Relaxed structures from a DFT study of Cl substituting for Al at the coincidence interface of Al3Sc(111) with Si-terminated 3C-SiC(111)

They can include metastable forms and reference structures, such as a clean host or a free molecule. Learned potentials proposed many of the starting structures, and made any amorphous part.

A slab (Al71C52ClSc24Si52, net moment 1 μB), relaxed in r2SCAN with the first 42 atoms held:
200
Lattice="11.5584 0 0 -5.7792 10.0099 0 0 0 35.03" pbc="T T F"
Si 0.038 0.011 13.966
Si 3.166 0.738 13.956
Si 6.247 1.494 13.966
Si 9.35 2.297 14.007
Si 0.934 3.042 13.97
Si 4.047 3.822 13.999
Si 7.133 4.646 13.97
Si -1.353 5.386 13.966
Si 1.764 6.127 13.999
Si 4.901 6.952 13.999
Si -3.546 7.731 13.956
Si -0.467 8.432 13.956
Si 2.645 9.213 13.97
C 1.39 1.29 14.541
C 4.519 2.018 14.539
C -3.136 5.917 14.541
C -0.034 6.62 14.539
C 6.227 8.263 14.539
C -2.209 8.97 14.476
C 0.899 9.693 14.541
C 9.83 0.523 14.655
C 7.574 2.768 14.655
C -0.912 3.6 14.655
C 2.263 4.312 14.652
C 5.369 5.163 14.652
C 3.079 7.427 14.652
Al 4.756 1.57 16.538
Al -0.542 6.639 16.538
Al 6.497 8.692 16.538
Al 1.865 1.313 16.568
Al 10.68 1.352 16.554
Al 7.867 1.618 16.554
Al -2.055 3.921 16.554
Sc 6.381 3.928 16.563
Sc 0.688 4.052 16.563
Al -3.393 6.317 16.568
Sc 3.642 8.921 16.563
Al 0.681 9.271 16.568
Al 3.391 4.073 16.657
Al 5.011 6.259 16.657
Al 2.309 6.569 16.657
Sc -2.209 8.97 16.673
Si 3.124 0.758 6.498
Si 6.238 1.525 6.498
Si 9.356 2.296 6.506
Si 0.903 3.071 6.504
Si 4.009 3.841 6.501
Si 7.128 4.599 6.502
Si -1.32 5.377 6.503
Si 1.788 6.153 6.502
Si 4.908 6.91 6.501
Si -3.543 7.683 6.499
Si -0.434 8.456 6.501
Si 2.686 9.226 6.498
Si -5.762 9.995 6.502
C 9.798 0.501 7.078
C 1.346 1.277 7.077
C 4.457 2.045 7.073
C 7.576 2.803 7.078
C -0.875 3.586 7.082
C 2.233 4.359 7.081
C 5.352 5.114 7.08
C -3.101 5.888 7.077
C 0.011 6.665 7.079
C 3.132 7.429 7.077
C 6.238 8.199 7.076
C -2.212 8.973 7.072
C 0.904 9.736 7.073
Si 9.798 0.502 8.98
Si 1.347 1.277 8.979
Si 4.459 2.041 8.976
Si 7.572 2.804 8.979
Si -0.878 3.586 8.982
Si 2.235 4.358 8.983
Si 5.349 5.115 8.982
Si -3.103 5.889 8.98
Si 0.012 6.664 8.98
Si 3.133 7.429 8.981
Si 6.239 8.201 8.978
Si -2.21 8.972 8.973
Si 0.907 9.736 8.977
C 4.908 0.243 9.569
C 8.023 1.008 9.582
C -0.432 1.793 9.583
C 2.68 2.564 9.582
C 5.793 3.318 9.584
C 8.898 4.089 9.583
C 0.456 4.87 9.586
C 3.573 5.633 9.59
C 6.675 6.399 9.584
C -1.769 7.172 9.572
C 1.357 7.94 9.583
C 4.465 8.714 9.584
C -3.988 9.489 9.571
Si 4.91 0.235 11.464
Si 8.024 1.012 11.477
Si -0.434 1.792 11.477
Si 2.688 2.557 11.479
Si 5.795 3.309 11.48
Si 8.9 4.087 11.478
Si 0.447 4.87 11.481
Si 3.571 5.633 11.489
Si 6.677 6.408 11.48
Si -1.775 7.174 11.465
Si 1.348 7.937 11.479
Si 4.471 8.721 11.48
Si -3.982 9.493 11.465
C 0.017 0.01 12.07
C 3.135 0.768 12.054
C 6.256 1.513 12.07
C 9.35 2.297 12.102
C 0.894 3.084 12.084
C 4.023 3.842 12.098
C 7.117 4.591 12.084
C -1.341 5.368 12.071
C 1.794 6.138 12.099
C 4.897 6.921 12.099
C -3.556 7.69 12.055
C -0.426 8.444 12.054
C 2.701 9.226 12.084
Al 0.628 2.308 18.895
Sc 3.478 2.301 18.896
Al 6.431 2.31 18.886
Sc 9.351 2.297 18.922
Al 7.926 4.747 18.89
Al -0.737 4.82 18.886
Sc 6.507 7.22 18.899
Al -2.152 7.3 18.949
Sc 0.732 7.384 18.896
Al 2.162 9.848 18.893
Al 5.022 9.774 18.887
Al -0.786 9.852 18.95
Al 2.08 4.808 18.96
Al 5.035 4.756 18.959
Al 3.602 7.341 18.96
Al -3.682 9.761 18.95
Sc 6.464 0.646 21.248
Sc -2.196 5.626 21.247
Sc 0.669 0.621 21.254
Al 3.557 0.626 21.293
Al 9.356 0.622 21.282
Al -0.752 3.139 21.273
Al 2.106 3.136 21.279
Al 5.007 3.131 21.283
Al 7.899 3.135 21.271
Al 0.687 5.649 21.285
Sc 3.575 5.637 21.269
Al 6.469 5.618 21.279
Al -3.645 8.126 21.296
Al 5.028 8.13 21.299
Al -0.758 8.151 21.292
Al 2.143 8.155 21.283
Al -0.749 1.454 23.647
Al 2.118 1.462 23.646
Al 5.014 1.471 23.639
Al 7.907 1.475 23.63
Al -2.192 3.963 23.619
Al 3.574 3.972 23.636
Sc 6.464 3.972 23.641
Al -3.649 6.468 23.646
Al -0.757 6.473 23.631
Al 0.677 8.977 23.635
Sc 0.692 3.965 23.65
Al 2.135 6.473 23.652
Al 5.022 6.475 23.656
Al -5.1 8.969 23.666
Sc -2.222 8.977 23.674
Sc 3.57 8.979 23.66
Sc 3.579 2.319 25.947
Sc 9.365 2.303 25.943
Al 6.474 2.354 26.036
Al -0.718 4.778 26.023
Al 5.039 4.806 26.043
Al 7.915 4.778 26.013
Al -2.183 7.3 26.006
Sc 0.67 7.313 25.964
Sc 6.473 7.295 26.041
Al -0.788 9.81 26.038
Al 2.125 9.813 26.027
Al 0.695 2.322 26.074
Al 2.113 4.803 26.061
Al 3.569 7.346 26.062
Al -3.646 9.787 26.117
Al 5 9.799 26.079
Sc 6.469 0.651 28.323
Sc -2.148 5.611 28.303
Al 3.632 0.684 28.407
Al 9.297 0.685 28.44
Al 6.57 5.463 28.391
Sc 3.619 5.677 28.361
Sc 0.686 0.611 28.452
Al 7.934 3.128 28.488
Al -0.701 3.153 28.48
Al 2.143 3.162 28.503
Al 5.036 3.155 28.486
Al 0.739 5.599 28.487
Al -3.491 8.092 28.494
Al -0.779 8.168 28.498
Al 2.054 8.163 28.473
Cl -4.83 8.924 30.243

A slab (Al71C52ClSc24Si52, net moment 11.8 μB), relaxed in r2SCAN with the first 42 atoms held:
200
Lattice="11.5584 0 0 -5.7792 10.0099 0 0 0 35.03" pbc="T T F"
Si 0.038 0.011 13.966
Si 3.166 0.738 13.956
Si 6.247 1.494 13.966
Si 9.35 2.297 14.007
Si 0.934 3.042 13.97
Si 4.047 3.822 13.999
Si 7.133 4.646 13.97
Si -1.353 5.386 13.966
Si 1.764 6.127 13.999
Si 4.901 6.952 13.999
Si -3.546 7.731 13.956
Si -0.467 8.432 13.956
Si 2.645 9.213 13.97
C 1.39 1.29 14.541
C 4.519 2.018 14.539
C -3.136 5.917 14.541
C -0.034 6.62 14.539
C 6.227 8.263 14.539
C -2.209 8.97 14.476
C 0.899 9.693 14.541
C 9.83 0.523 14.655
C 7.574 2.768 14.655
C -0.912 3.6 14.655
C 2.263 4.312 14.652
C 5.369 5.163 14.652
C 3.079 7.427 14.652
Al 4.756 1.57 16.538
Al -0.542 6.639 16.538
Al 6.497 8.692 16.538
Al 1.865 1.313 16.568
Al 10.68 1.352 16.554
Al 7.867 1.618 16.554
Al -2.055 3.921 16.554
Sc 6.381 3.928 16.563
Sc 0.688 4.052 16.563
Al -3.393 6.317 16.568
Sc 3.642 8.921 16.563
Al 0.681 9.271 16.568
Al 3.391 4.073 16.657
Al 5.011 6.259 16.657
Al 2.309 6.569 16.657
Sc -2.209 8.97 16.673
Cl -1.322 5.38 4.429
Si 3.124 0.76 6.492
Si 6.237 1.523 6.495
Si 9.349 2.296 6.495
Si 0.904 3.071 6.494
Si 4.015 3.838 6.495
Si 7.124 4.603 6.494
Si -1.321 5.378 6.499
Si 1.795 6.148 6.493
Si 4.904 6.915 6.496
Si -3.544 7.686 6.491
Si -0.429 8.458 6.49
Si 2.686 9.226 6.497
Si -5.763 9.997 6.496
C 9.799 0.501 7.08
C 1.346 1.275 7.079
C 4.458 2.041 7.076
C 7.57 2.806 7.078
C -0.88 3.598 7.074
C 2.238 4.353 7.08
C 5.348 5.119 7.082
C -3.086 5.883 7.072
C 0.004 6.65 7.072
C 3.128 7.43 7.082
C 6.238 8.198 7.078
C -2.209 8.971 7.069
C 0.907 9.737 7.079
Si 9.799 0.501 8.981
Si 1.348 1.276 8.979
Si 4.459 2.039 8.979
Si 7.57 2.805 8.98
Si -0.878 3.584 8.979
Si 2.236 4.355 8.983
Si 5.346 5.117 8.983
Si -3.103 5.888 8.977
Si 0.014 6.662 8.977
Si 3.131 7.429 8.983
Si 6.24 8.2 8.979
Si -2.209 8.971 8.971
Si 0.907 9.738 8.98
C 4.908 0.242 9.57
C 8.024 1.01 9.583
C -0.432 1.794 9.58
C 2.681 2.562 9.583
C 5.791 3.319 9.584
C 8.898 4.088 9.582
C 0.457 4.868 9.585
C 3.571 5.634 9.591
C 6.678 6.398 9.581
C -1.768 7.172 9.57
C 1.354 7.939 9.581
C 4.465 8.714 9.585
C -3.987 9.488 9.57
Si 4.91 0.235 11.465
Si 8.025 1.012 11.478
Si -0.434 1.792 11.477
Si 2.688 2.557 11.48
Si 5.794 3.31 11.48
Si 8.9 4.087 11.477
Si 0.447 4.87 11.48
Si 3.571 5.634 11.49
Si 6.678 6.407 11.479
Si -1.775 7.173 11.465
Si 1.347 7.936 11.479
Si 4.472 8.721 11.48
Si -3.982 9.493 11.465
C 0.017 0.011 12.069
C 3.135 0.768 12.054
C 6.256 1.513 12.069
C 9.35 2.297 12.102
C 0.894 3.083 12.083
C 4.023 3.842 12.098
C 7.117 4.591 12.083
C -1.341 5.368 12.069
C 1.793 6.138 12.098
C 4.897 6.921 12.098
C -3.556 7.689 12.054
C -0.426 8.444 12.054
C 2.7 9.226 12.083
Al 0.628 2.307 18.893
Sc 3.477 2.301 18.897
Al 6.431 2.31 18.887
Sc 9.351 2.297 18.922
Al 7.925 4.747 18.893
Al -0.738 4.821 18.888
Sc 6.507 7.218 18.899
Sc 0.731 7.384 18.894
Al 2.162 9.848 18.892
Al 5.022 9.773 18.887
Al -0.786 9.853 18.949
Al 2.079 4.806 18.961
Al 5.034 4.756 18.961
Al -2.153 7.3 18.95
Al 3.601 7.34 18.96
Al -3.682 9.761 18.95
Sc 6.465 0.646 21.246
Sc 0.668 0.622 21.252
Al 3.557 0.628 21.292
Al 9.355 0.623 21.281
Al -0.756 3.138 21.276
Al 2.104 3.137 21.28
Al 5.005 3.129 21.289
Al 7.897 3.135 21.275
Sc -2.199 5.628 21.25
Al 0.686 5.648 21.285
Sc 3.574 5.636 21.27
Al 6.467 5.618 21.284
Al -3.647 8.126 21.295
Al 5.028 8.129 21.296
Al -0.758 8.152 21.287
Al 2.142 8.154 21.281
Al -0.754 1.455 23.645
Al 2.12 1.46 23.646
Al 5.012 1.468 23.646
Al 7.902 1.472 23.631
Al -2.202 3.961 23.624
Al 3.57 3.966 23.644
Al -0.756 6.472 23.627
Al 2.139 6.467 23.648
Al 0.676 8.978 23.633
Sc 0.684 3.965 23.654
Sc 6.461 3.97 23.653
Al -3.648 6.469 23.662
Al 5.023 6.474 23.659
Al -5.099 8.966 23.66
Sc -2.211 8.973 23.661
Sc 3.568 8.976 23.654
Sc 9.351 2.302 25.946
Sc 0.681 7.306 25.944
Sc 3.567 2.302 25.974
Al 6.459 2.343 26.048
Al -0.731 4.785 26.029
Al 7.903 4.778 26.035
Al -2.186 7.319 26.037
Al 2.12 9.812 26.029
Al 0.682 2.323 26.063
Al 2.107 4.791 26.061
Al 5.03 4.804 26.052
Al 3.564 7.34 26.057
Sc 6.462 7.304 26.058
Al -3.648 9.796 26.055
Al -0.801 9.788 26.051
Al 4.985 9.799 26.056
Sc 6.451 0.64 28.331
Sc -2.152 5.605 28.333
Sc 0.676 0.589 28.366
Al 6.544 5.455 28.427
Sc 3.607 5.664 28.363
Al -3.451 8.159 28.427
Al 3.575 0.635 28.509
Al 9.304 0.677 28.463
Al -0.699 3.122 28.478
Al 2.124 3.138 28.514
Al 5.015 3.131 28.507
Al 7.919 3.114 28.495
Al 0.727 5.591 28.479
Al -0.737 8.14 28.494
Al 2.063 8.159 28.459

A slab (Al71C52ClSc24Si52, net moment 12.8 μB), relaxed in r2SCAN with the first 42 atoms held:
200
Lattice="11.5584 0 0 -5.7792 10.0099 0 0 0 35.03" pbc="T T F"
Si 0.038 0.011 13.966
Si 3.166 0.738 13.956
Si 6.247 1.494 13.966
Si 9.35 2.297 14.007
Si 0.934 3.042 13.97
Si 4.047 3.822 13.999
Si 7.133 4.646 13.97
Si -1.353 5.386 13.966
Si 1.764 6.127 13.999
Si 4.901 6.952 13.999
Si -3.546 7.731 13.956
Si -0.467 8.432 13.956
Si 2.645 9.213 13.97
C 1.39 1.29 14.541
C 4.519 2.018 14.539
C -3.136 5.917 14.541
C -0.034 6.62 14.539
C 6.227 8.263 14.539
C -2.209 8.97 14.476
C 0.899 9.693 14.541
C 9.83 0.523 14.655
C 7.574 2.768 14.655
C -0.912 3.6 14.655
C 2.263 4.312 14.652
C 5.369 5.163 14.652
C 3.079 7.427 14.652
Al 4.756 1.57 16.538
Al -0.542 6.639 16.538
Al 6.497 8.692 16.538
Al 1.865 1.313 16.568
Al 10.68 1.352 16.554
Al 7.867 1.618 16.554
Al -2.055 3.921 16.554
Sc 6.381 3.928 16.563
Sc 0.688 4.052 16.563
Al -3.393 6.317 16.568
Sc 3.642 8.921 16.563
Al 0.681 9.271 16.568
Al 3.391 4.073 16.657
Al 5.011 6.259 16.657
Al 2.309 6.569 16.657
Sc -2.209 8.97 16.673
Si 3.125 0.759 6.492
Si 6.238 1.525 6.495
Si 9.35 2.297 6.496
Si 0.902 3.071 6.496
Si 4.013 3.837 6.495
Si 7.124 4.604 6.496
Si -1.321 5.378 6.495
Si 1.794 6.148 6.495
Si 4.905 6.915 6.495
Si -3.543 7.685 6.492
Si -0.428 8.457 6.492
Si 2.686 9.226 6.496
Si -5.763 9.997 6.495
C 9.798 0.5 7.078
C 1.347 1.274 7.077
C 4.458 2.041 7.076
C 7.57 2.807 7.078
C -0.876 3.583 7.079
C 2.236 4.353 7.08
C 5.347 5.118 7.08
C -3.101 5.888 7.077
C 0.015 6.661 7.076
C 3.129 7.429 7.08
C 6.239 8.199 7.076
C -2.208 8.97 7.07
C 0.907 9.739 7.077
Si 9.799 0.501 8.98
Si 1.348 1.276 8.979
Si 4.459 2.039 8.978
Si 7.57 2.806 8.98
Si -0.878 3.584 8.98
Si 2.236 4.355 8.983
Si 5.346 5.117 8.983
Si -3.102 5.888 8.979
Si 0.014 6.662 8.979
Si 3.131 7.429 8.983
Si 6.24 8.2 8.978
Si -2.208 8.97 8.972
Si 0.908 9.738 8.979
C 4.908 0.242 9.57
C 8.024 1.01 9.582
C -0.432 1.792 9.582
C 2.68 2.562 9.583
C 5.791 3.319 9.584
C 8.899 4.088 9.582
C 0.456 4.868 9.584
C 3.571 5.633 9.591
C 6.676 6.398 9.583
C -1.768 7.171 9.57
C 1.356 7.94 9.583
C 4.465 8.714 9.584
C -3.987 9.488 9.57
Si 4.91 0.235 11.465
Si 8.025 1.013 11.477
Si -0.433 1.792 11.477
Si 2.688 2.557 11.48
Si 5.794 3.31 11.48
Si 8.9 4.087 11.477
Si 0.447 4.87 11.48
Si 3.571 5.633 11.489
Si 6.677 6.407 11.48
Si -1.775 7.173 11.464
Si 1.348 7.937 11.48
Si 4.472 8.721 11.48
Si -3.982 9.493 11.465
C 0.017 0.01 12.069
C 3.135 0.768 12.054
C 6.256 1.513 12.069
C 9.35 2.297 12.102
C 0.894 3.083 12.083
C 4.023 3.842 12.098
C 7.117 4.591 12.083
C -1.341 5.368 12.069
C 1.793 6.138 12.098
C 4.897 6.921 12.098
C -3.556 7.689 12.054
C -0.426 8.444 12.054
C 2.701 9.227 12.083
Al 0.627 2.307 18.894
Sc 3.476 2.301 18.896
Al 6.431 2.311 18.886
Sc 9.351 2.297 18.926
Al 7.928 4.748 18.892
Al -0.737 4.821 18.889
Sc 6.507 7.218 18.899
Sc 0.732 7.385 18.892
Al 2.163 9.848 18.891
Al 5.023 9.773 18.887
Al -0.787 9.853 18.947
Al 2.08 4.807 18.959
Al 5.035 4.755 18.96
Al -2.153 7.301 18.951
Al 3.602 7.341 18.96
Al -3.682 9.76 18.951
Sc 6.465 0.65 21.241
Sc 0.665 0.623 21.257
Al 3.556 0.627 21.288
Al 9.355 0.624 21.286
Al -0.757 3.136 21.28
Al 2.105 3.136 21.277
Al 5.005 3.128 21.29
Al 7.901 3.134 21.282
Sc -2.198 5.626 21.253
Al 0.689 5.647 21.28
Sc 3.577 5.636 21.267
Al 6.469 5.617 21.286
Al -3.648 8.124 21.293
Al 5.028 8.129 21.297
Al -0.76 8.156 21.278
Al 2.142 8.155 21.281
Al 2.124 1.464 23.644
Al 5.015 1.466 23.642
Al 7.912 1.474 23.639
Al -2.195 3.955 23.643
Sc 0.691 3.97 23.643
Al 3.576 3.967 23.642
Al -0.754 6.476 23.614
Al 2.143 6.468 23.639
Al 0.675 8.987 23.62
Al -0.75 1.455 23.663
Sc 6.465 3.969 23.657
Al -3.648 6.465 23.661
Al 5.025 6.474 23.657
Al -5.098 8.964 23.664
Sc -2.214 8.971 23.653
Sc 3.573 8.978 23.659
Sc 0.67 7.312 25.919
Al 0.71 2.327 26.038
Sc 3.583 2.307 25.974
Al 6.479 2.338 26.048
Sc 9.381 2.266 26.023
Al -0.731 4.8 26.007
Al 7.911 4.767 26.042
Al -2.189 7.324 26.024
Al -0.816 9.79 26.033
Al 2.087 9.796 25.987
Al 2.107 4.798 26.057
Al 5.036 4.802 26.052
Al 3.558 7.348 26.058
Sc 6.465 7.291 26.055
Al -3.657 9.801 26.055
Al 4.992 9.777 26.082
Sc 6.429 0.641 28.306
Sc -2.161 5.635 28.327
Sc 0.674 0.645 28.408
Al -0.638 3.269 28.358
Al 6.548 5.453 28.44
Sc 3.618 5.685 28.354
Al 1.999 8.147 28.431
Al -3.465 8.179 28.397
Al 3.583 0.644 28.499
Al 9.203 0.564 28.46
Al 5.011 3.144 28.52
Al 7.938 3.101 28.536
Al 2.148 3.179 28.506
Al 0.741 5.642 28.47
Al -0.762 8.16 28.474
Cl 10.652 0.17 30.252
